Relaxed crystal structures

Pr5Fe2B6 (R-3m), relaxed in r2SCAN:
{"group": "R-3m", "cell": {"a": 5.467, "c": 25.726}, "sites": [["Pr", "3a", 0, 0, 0], ["Pr", "6c", 0, 0, 0.2494], ["Pr", "6c", 0, 0, 0.4186], ["Fe", "6c", 0, 0, 0.1221], ["B", "18g", 0.3335, 0, 0.5]]}
